Relaxed structures: amorphous In66Ga12Zn12Sn10 oxide

A learned potential made each cell by melting and quenching, and DFT then relaxed it at 0 K.

A cell of the glass, with its volume free (Ga5In27O61Sn4Zn5), relaxed in r2SCAN+rVV10:
102
Lattice="10.9806 0 0 0 10.9806 0 0 0 10.9806" pbc="T T T"
In 0.214 2.002 0.122
Zn 4.552 2.015 0.203
O 0.192 4.112 0.177
In 8.55 7.261 0.185
Zn 6.64 10.02 0.376
O 9.829 0.565 0.522
Ga 6.895 4.397 0.467
O 5.515 8.45 0.537
O 8.075 3.309 1.53
O 7.974 8.723 1.469
O 7.399 0.416 1.641
O 3.227 4.592 1.624
O 0.008 8.858 1.626
O 6.146 5.446 1.738
O 3.269 9.832 1.669
O 9.376 6.213 1.948
O 1.201 2.287 1.952
In 1.161 4.427 1.979
O 4.913 1.965 2.103
In 9.243 10.302 2.085
O 1.334 6.461 2.364
In 6.024 7.625 2.404
Ga 10.711 7.254 2.609
In 6.884 2.045 2.802
Zn 4.702 4.692 2.827
In 1.542 9.849 2.84
In 4.45 0.081 2.879
In 8.6 4.807 3.243
O 5.602 9.421 3.53
O 10.724 10.92 3.471
O 4.567 6.612 3.615
O 10.748 4.165 3.654
Zn 2.681 6.792 3.718
O 2.61 0.38 3.816
In 0.604 1.976 3.891
O 7.326 6.65 3.885
O 7.566 3.359 4.225
O 10.35 7.847 4.311
O 2.149 8.529 4.324
O 8.29 9.769 4.55
O 6.116 0.942 4.565
O 5.013 4.12 4.797
O 2.255 2.515 5.183
O 2.241 5.44 5.18
Sn 8.523 7.705 5.154
Sn 6.335 9.992 5.327
O 10.177 1.927 5.411
In 5.605 6.229 5.399
Ga 3.302 3.944 5.504
In 9.841 10.891 5.509
In 0.159 4.845 5.603
O 9.049 5.665 5.583
In 6.505 2.593 5.834
In 2.796 0.578 5.862
In 0.835 8.434 5.872
O 6.687 8.017 6.089
O 4.489 10.275 6.18
O 0.895 10.53 6.227
O 0.491 6.573 6.783
O 9.458 8.604 6.765
O 4.319 6.974 6.955
O 8.11 3.061 7.093
Ga 8.257 4.864 7.093
O 0.575 3.619 7.204
Zn 3.735 8.831 7.161
O 6.98 10.531 7.191
O 3.569 4.185 7.321
O 6.497 5.391 7.255
O 5.464 2.117 7.538
In 2.464 6.162 7.518
O 9.661 0.287 7.608
In 10.006 2.331 7.683
O 1.952 8.475 7.732
O 2.982 0.784 7.919
O 9.553 5.27 8.301
In 10.16 7.242 8.3
In 5.187 0.2 8.357
Sn 8.514 9.853 8.408
In 1.12 10.586 8.44
In 2.162 3.056 8.518
In 5.948 7.214 8.508
In 5.302 3.848 8.668
O 4.796 9.023 8.866
O 0.742 1.61 9.134
O 7.895 7.968 9.087
O 1.906 5.223 9.233
O 10.444 9.223 9.187
O 9.379 2.834 9.712
O 5.229 5.665 9.752
O 7.49 10.862 9.804
O 3.653 3.218 10.003
Ga 9.794 4.679 10.081
O 1.953 10.03 10.277
O 6.337 2.928 10.432
O 10.449 6.764 10.361
O 4.818 0.162 10.507
O 8.082 5.385 10.487
In 3.343 5.447 10.723
In 0.869 8.291 10.716
In 8.084 1.642 10.835
O 2.812 7.507 10.806
Sn 3.811 9.301 10.754

A cell of the glass, with its volume free (Ga5In27O61Sn4Zn5), relaxed in r2SCAN+rVV10:
102
Lattice="11.0083 0 0 0 11.0083 0 0 0 11.0083" pbc="T T T"
O 6.632 0.304 0.016
Zn 2.567 6.715 0.203
In 5.422 7.121 0.322
O 0.184 10.058 0.319
O 10.071 4.146 0.423
In 8.152 1.502 0.606
Sn 8.091 4.741 0.741
O 3.723 0.328 0.807
O 1.483 2.007 0.872
O 6.272 5.384 1.306
Sn 10.902 0.775 1.501
In 5.476 10.165 1.469
O 6.533 8.384 1.643
In 2.185 9.757 1.599
In 0.686 3.795 1.717
O 8.761 6.365 1.712
O 5.125 2.696 1.816
O 3.766 6.677 1.805
In 10.682 7.072 1.889
O 9.021 0.233 2.048
O 7.977 3.085 2.046
Zn 3.198 1.898 2.126
In 4.583 4.73 2.405
O 2.648 3.906 2.586
O 1.286 8.158 2.695
O 1.017 10.886 2.846
O 10.881 2.287 2.937
O 3.901 9.516 2.869
O 6.108 0.441 3.046
O 0.31 5.401 2.984
In 7.643 7.512 3.115
O 9.622 8.532 3.328
Sn 6.579 2.354 3.368
In 3.514 7.685 3.755
In 8.342 10.533 3.862
O 3.229 1.286 4.033
Zn 9.56 3.008 4.101
In 1.981 5.198 4.21
O 6.734 9.268 4.229
O 4.149 5.768 4.328
O 5.426 3.551 4.413
Ga 0.323 8.537 4.38
O 8.066 1.6 4.541
In 4.702 10.59 4.5
In 1.168 1.004 4.605
O 8.65 4.423 4.808
O 7.098 6.653 4.96
O 1.786 7.201 4.988
O 0.938 10.003 5.39
O 4.42 8.641 5.515
O 10.61 2.05 5.576
O 1.994 3.896 5.725
In 3.73 2.544 5.786
In 5.676 5.22 5.807
O 10.353 7.672 5.809
O 8.657 10.24 5.937
O 5.113 0.912 5.998
In 9.027 5.967 5.988
In 6.697 8.5 6.143
In 9.012 1.202 6.631
O 2.049 1.45 6.636
In 0.99 6.929 6.964
In 0.58 3.177 7.08
O 4.585 3.932 7.124
Ga 3.96 7.894 7.232
O 5.591 6.968 7.345
O 7.258 4.909 7.374
O 8.265 7.506 7.369
In 9.643 9.124 7.415
In 1.559 10.545 7.37
O 10.667 5.381 7.453
Ga 5.79 0.555 7.647
O 2.859 6.446 7.576
O 10.511 0.132 7.8
O 7.282 1.694 7.775
O 6.428 9.833 7.788
O 3.279 9.449 7.895
O 9.68 2.877 8.085
O 0.53 8.571 8.234
Ga 7.165 6.475 8.471
Sn 7.871 3.44 8.588
In 3.478 4.709 8.726
O 4.652 0.875 9.027
O 1.377 3.834 8.961
O 1.608 0.338 9.402
O 9.1 9.704 9.453
In 10.668 4.985 9.587
O 8.455 5.171 9.669
Ga 10.565 10.977 9.687
In 7.076 9.478 9.785
In 3.508 10.26 9.813
Zn 2.035 2.164 9.977
O 7.038 7.373 10.006
O 4.025 6.134 10.111
Zn 0.653 8.473 10.147
O 3.637 3.244 10.234
O 7.117 3.059 10.434
O 5.123 9.16 10.572
O 10.001 1.412 10.729
In 5.15 1.99 10.751
O 0.548 6.589 10.896
O 2.471 8.676 10.871

A cell of the glass, with its volume free (Ga5In27O61Sn4Zn5), relaxed in r2SCAN+rVV10:
102
Lattice="10.8835 0 0 0 10.8835 0 0 0 10.8835" pbc="T T T"
O 6.717 0.461 0.123
In 5.433 7.253 0.163
In 10.574 0.353 0.528
Sn 1.863 5.152 0.535
O 3.837 0.764 0.619
Sn 9.074 3.79 0.587
O 9.164 9.835 0.746
Sn 8.949 7.746 0.828
O 5.2 9.246 1.125
Ga 7.172 9.865 1.186
O 2.535 3.406 1.521
O 10.862 4.42 1.506
O 8.434 5.674 1.495
In 6.42 1.818 1.619
O 5.449 3.637 1.706
Zn 1.342 8.247 1.721
O 1.735 10.032 1.928
O 5.537 6.344 1.953
O 2.184 6.543 2.001
O 10.473 7.513 2.043
Zn 3.742 10.477 2.239
O 0.044 1.394 2.288
O 8.217 3.013 2.265
O 7.724 8.457 2.459
O 7.491 0.297 2.68
Zn 4.027 2.91 2.899
In 6.819 4.924 2.907
O 4.865 1.173 2.963
In 1.029 3.232 3.045
In 9.831 5.928 3.253
In 9.211 1.495 3.524
In 5.387 7.671 3.537
Zn 0.811 10.612 3.521
Ga 2.117 6.414 3.884
O 4.462 9.458 3.865
Ga 8.607 8.939 4.038
O 0.736 5.191 4.114
O 9.872 10.354 4.245
In 6.114 0.277 4.347
O 2.789 3.272 4.315
O 6.867 6.533 4.325
O 6.005 3.59 4.379
O 3.85 6.289 4.438
O 1.48 8.035 4.571
O 10.871 2.511 4.734
O 8.804 4.707 4.739
O 9.525 7.473 4.788
O 2.033 0.141 4.922
O 8.007 1.404 5.228
O 7.335 9.632 5.227
In 4.495 4.609 5.424
In 3.032 9.292 5.485
In 2.011 1.975 5.919
In 7.429 3.272 5.899
In 10.565 4.342 5.919
Zn 7.966 6.518 5.912
Ga 0.191 7.885 6.037
O 5.144 0.633 6.115
In 9.221 10.848 6.345
O 4.538 8.421 6.603
O 6.17 5.28 6.725
O 3.835 3.228 6.766
O 0.43 6.187 6.818
O 1.685 8.761 7.144
O 9.921 8.968 7.057
In 6.028 9.89 7.09
O 1.091 3.467 7.248
O 9.09 3.444 7.289
O 10.767 0.897 7.385
O 6.901 8.04 7.469
O 2.818 1.02 7.66
Ga 4.645 1.733 7.671
O 3.46 6.059 7.66
O 8.667 6.265 7.738
O 6.526 2.649 7.805
Sn 5.341 6.842 7.767
O 7.979 10.601 8.092
In 2.779 4.228 8.319
In 1.353 10.558 8.258
In 7.662 4.581 8.545
In 8.5 8.536 8.621
O 5.364 0.266 8.714
In 10.635 2.584 8.727
In 10.513 6.144 8.751
In 2.563 7.672 8.782
In 7.358 1.35 9.281
O 4.624 8.097 9.319
O 4.121 2.872 9.403
O 6.137 5.802 9.451
O 9.618 4.51 9.685
O 2.345 9.483 9.791
O 0.932 1.014 9.93
O 1.452 3.731 9.914
O 1.313 6.451 9.934
O 9.879 7.753 9.928
In 4.352 10.135 10.203
O 9.361 1.929 10.42
O 7.218 3.408 10.427
In 5.228 4.196 10.593
O 3.691 5.569 10.637
O 7.306 8.294 10.644
In 2.578 2.067 10.678

A cell of the glass, with its volume free (Ga5In27O61Sn4Zn5), relaxed in r2SCAN+rVV10:
102
Lattice="11.0047 0 0 0 11.0047 0 0 0 11.0047" pbc="T T T"
O 2.895 9.757 0.041
O 8.208 9.667 0.157
O 7.162 4.226 0.519
Sn 4.578 10.847 0.547
In 0.096 1.29 0.812
O 9.093 1.761 0.762
In 3.495 7.685 0.775
In 0.109 6.126 0.992
O 7.284 7.045 0.965
O 6.393 0.689 1.104
Zn 1.305 9.582 1.353
O 5.202 9.016 1.463
O 4.377 6.119 1.839
In 8.957 8.445 1.796
O 1.509 2.821 1.87
In 3.165 4.464 1.918
In 8.391 3.415 1.962
O 0.043 8.148 2.133
O 3.951 0.096 2.45
O 0.886 0.191 2.452
O 9.802 4.926 2.51
O 1.469 5.628 2.581
In 6.225 6.458 2.633
O 2.753 8.57 2.612
Ga 7.328 0.359 2.688
O 8.881 10.343 2.88
In 2.622 1.457 3.144
O 7.456 2.072 3.31
O 4.012 3.148 3.295
Ga 4.378 9.341 3.291
In 0.447 3.886 3.44
O 7.158 4.757 3.408
O 8.048 7.512 3.429
In 1.282 7.686 3.777
O 10.276 2.139 3.85
O 6.242 10.369 3.887
O 5.279 7.726 4.145
In 10.479 10.984 4.085
In 5.98 3.239 4.297
In 8.88 5.855 4.372
Zn 7.049 8.681 4.606
O 0.788 9.567 5.022
O 1.788 4.23 5.119
O 10.686 6.983 5.103
O 3.927 9.944 5.08
O 2.086 1.463 5.159
O 10.181 4.448 5.273
Ga 5.39 0.055 5.401
O 4.987 1.809 5.524
O 2.253 6.959 5.506
Sn 9.482 2.599 5.663
O 5.006 4.586 5.769
Ga 0.811 5.605 5.85
In 4.295 6.612 5.77
In 3.341 3.125 5.943
O 9.615 0.628 6.03
O 7.564 2.902 5.966
O 7.589 5.986 6.025
O 8.213 9.062 6.021
In 2.316 10.688 6.182
In 0.183 8.442 6.753
Zn 8.13 10.708 7.001
O 6.159 10.781 7.07
In 6.97 4.374 7.231
O 5.527 7.638 7.204
In 7.899 7.507 7.337
O 10.391 2.834 7.52
O 0.362 5.896 7.622
O 0.831 10.483 7.672
O 3.582 5.905 7.836
O 3.481 2.484 7.923
O 3.518 10.516 7.963
O 9.71 8.167 8.115
Zn 4.973 9.256 8.082
O 1.67 8.211 8.287
In 10.69 0.97 8.354
In 4.977 1.059 8.391
O 8.636 4.959 8.483
Ga 5.186 6.459 8.721
Sn 10.512 4.388 8.807
O 8.924 10.996 8.829
O 5.876 4.774 8.908
Sn 2.003 6.374 8.897
O 6.642 2.053 9.238
O 7.125 7.205 9.233
O 1.446 4.479 9.344
Zn 2.048 9.865 9.282
In 2.569 2.811 9.784
O 5.704 10.282 9.813
O 0.673 1.951 9.92
In 9.829 9.135 9.879
O 4.55 7.654 9.953
In 7.726 0.686 10.459
O 4.114 1.475 10.455
In 5.615 3.389 10.497
In 8.189 5.767 10.462
In 6.444 8.503 10.747
O 0.278 10.317 10.726
O 10.088 4.68 10.754
O 1.808 6.799 10.863
O 3.738 4.104 10.956
O 9.703 7.338 10.993

A cell of the glass, with its volume free (Ga5In27O61Sn4Zn5), relaxed in r2SCAN+rVV10:
102
Lattice="10.9625 0 0 0 10.9625 0 0 0 10.9625" pbc="T T T"
O 4.982 5.06 0.092
O 3.068 10.692 0.164
In 6.943 4.408 0.429
O 0.384 1.521 0.495
In 10.247 10.553 0.633
Ga 2.239 1.36 0.667
Sn 10.518 3.541 0.684
In 8.841 7.005 0.769
O 4.659 7.726 0.842
In 1.106 6.363 0.863
O 5.908 0.726 1.333
O 1.358 4.274 1.335
O 7.456 8.67 1.351
In 3.002 8.858 1.45
O 7.712 5.733 2.048
In 4.455 5.84 2.021
O 0.779 9.817 2.132
O 5.642 3.914 2.213
Zn 7.282 10.518 2.238
O 2.949 1.801 2.342
O 2.563 6.883 2.318
O 10.471 6.923 2.307
O 9.166 10.93 2.425
O 9.682 3.638 2.474
In 5.088 2.018 2.69
Zn 7.034 7.75 3.029
O 3.445 9.969 3.092
In 1.707 3.416 3.241
O 0.456 1.779 3.442
In 9.341 1.794 3.526
Zn 9.821 5.37 3.501
In 10.497 8.764 3.492
In 1.67 0.179 3.589
O 3.387 4.745 3.723
O 5.644 6.557 3.707
O 7.317 2.465 3.826
In 6.865 4.621 3.763
O 6.397 9.598 3.778
O 8.691 8.154 4.161
In 1.998 6.354 4.265
O 0.578 4.866 4.424
O 5.044 1.262 4.595
Sn 4.693 10.146 4.647
O 1.132 8.101 4.751
O 8.489 5.047 4.946
O 8.392 0.409 5.087
O 2.911 0.027 5.318
Ga 6.777 1.338 5.326
O 2.392 2.9 5.33
O 0.265 10.56 5.405
Ga 3.746 4.131 5.562
O 5.553 4.525 5.617
In 7.83 9.334 5.624
O 9.972 2.679 5.735
In 5.21 6.688 5.788
O 4.107 8.569 5.862
Zn 0.669 3.657 6.114
Ga 8.53 3.722 6.222
O 3.142 5.952 6.183
In 1.861 9.389 6.198
O 6.022 10.544 6.282
O 6.911 7.612 6.509
In 9.854 0.696 6.603
O 7.144 2.515 6.687
In 2.962 1.425 6.823
O 8.981 9.858 7.337
O 3.912 3.22 7.502
O 0.858 5.077 7.559
O 1.279 2.129 7.748
O 8.243 4.631 7.846
O 1.133 8.265 7.845
In 5.087 9.419 7.814
In 5.934 3.713 7.874
Sn 2.228 6.567 7.917
O 3.139 10.529 7.869
O 5.6 5.763 8.089
Sn 7.486 6.622 8.217
O 9.467 6.969 8.173
O 9.349 1.777 8.351
O 3.652 7.95 8.611
In 10.162 8.857 8.658
In 10.08 5.058 8.866
In 2.279 3.616 9.039
O 6.411 8.15 9.09
Zn 0.12 1.49 9.21
O 5.77 10.623 9.387
In 2.233 9.567 9.494
O 0.322 10.501 9.526
O 2.675 5.594 9.579
Ga 8.115 1.85 9.703
O 6.364 2.614 9.671
O 0.249 3.476 9.731
In 4.813 6.766 9.95
O 7.654 6.033 10.183
O 3.223 2.291 10.355
In 7.262 9.525 10.419
In 4.957 1.128 10.471
O 8.404 0.295 10.632
O 9.429 8.733 10.608
O 8.648 3.234 10.866
O 10.321 5.612 10.904
O 1.685 8.113 10.878

A cell of the glass, with its volume free (Ga5In27O61Sn4Zn5), relaxed in r2SCAN+rVV10:
102
Lattice="10.951 0 0 0 10.951 0 0 0 10.951" pbc="T T T"
O 3.639 5.474 0.144
O 1.542 7.676 0.187
In 5.514 4.562 0.274
O 0.64 4.838 0.275
In 3.497 0.284 0.389
Zn 7.414 1.674 0.468
O 3.778 9.077 0.51
In 0.01 0.925 0.639
Sn 2.423 3.817 0.73
O 4.229 2.768 0.773
O 7.234 3.58 0.861
Ga 0.1 6.517 0.878
O 9.205 1.669 1.267
O 9.257 6.014 1.314
O 6.662 6.195 1.296
O 1.423 2.181 1.577
In 2.472 8.254 2.043
O 6.295 8.941 2.001
O 0.608 10.087 1.954
O 3.728 0.499 2.402
In 8.143 4.637 2.385
O 6.825 1.131 2.459
O 2.185 4.6 2.549
O 0.595 7.213 2.62
Ga 5.909 7.196 2.598
In 4.973 2.16 2.712
O 4.059 7.112 2.874
Ga 8.96 1.192 3.003
O 5.298 4.175 3.073
Ga 6.832 10.312 3.065
O 8.69 10.292 3.17
In 10.302 8.986 3.252
In 1.814 0.182 3.383
In 0.938 3.229 3.514
Zn 3.694 5.262 3.463
O 9.99 4.22 3.586
O 10.796 1.354 3.691
O 2.722 9.287 3.822
O 9.316 7.487 4.202
O 7.582 4.93 4.357
O 6.212 7.457 4.378
In 10.887 6.147 4.499
O 2.287 1.838 4.553
O 8.439 1.725 4.701
In 4.539 8.753 4.669
O 5.955 10.347 4.681
O 5.139 2.13 4.964
O 0.172 9.95 5.012
O 1.258 4.68 5.179
In 5.817 4.219 5.259
O 3.969 5.092 5.386
In 8.953 3.735 5.495
In 7.849 6.871 5.548
In 10.222 0.762 5.685
O 1.223 7.443 5.843
In 6.846 0.945 5.882
Sn 3.575 1.426 5.995
O 9.534 5.667 6.25
O 2.849 10.501 6.297
In 2.762 6.284 6.464
O 7.215 2.99 6.628
O 4.231 8.03 6.582
Sn 1.037 9.272 6.707
O 10.255 2.606 6.779
Zn 0.96 3.701 6.783
O 6.601 5.491 6.83
O 8.506 0.081 7.032
O 5.211 0.586 7.208
O 7.353 8.13 7.182
O 2.661 2.643 7.292
O 0.46 0.203 7.504
O 10.428 8.4 7.821
Zn 10.355 6.403 7.859
In 5.709 6.979 7.907
In 3.967 9.755 7.923
O 0.816 5.071 8.189
O 3.679 5.995 8.316
In 7.309 4.137 8.435
In 8.56 9.262 8.373
In 9.384 1.31 8.545
O 2.083 8.766 8.466
Zn 3.488 4.1 8.668
In 1.691 1.384 8.831
In 5.552 1.515 9.101
O 5.301 3.549 9.11
O 3.647 0.523 9.24
O 4.922 8.413 9.227
O 7.623 2.095 9.336
O 9.165 5.028 9.271
Ga 10.912 4.216 9.627
O 6.61 5.819 9.634
O 10.768 2.332 9.683
O 2.239 3.194 9.792
O 9.679 10.498 9.768
In 0.398 9.091 9.864
In 3.217 7.262 9.988
O 7.631 8.425 10.14
O 10.136 7.373 10.318
O 1.452 10.927 10.459
Sn 8.246 6.549 10.614
O 5.9 0.346 10.812
In 5.895 9.213 10.948
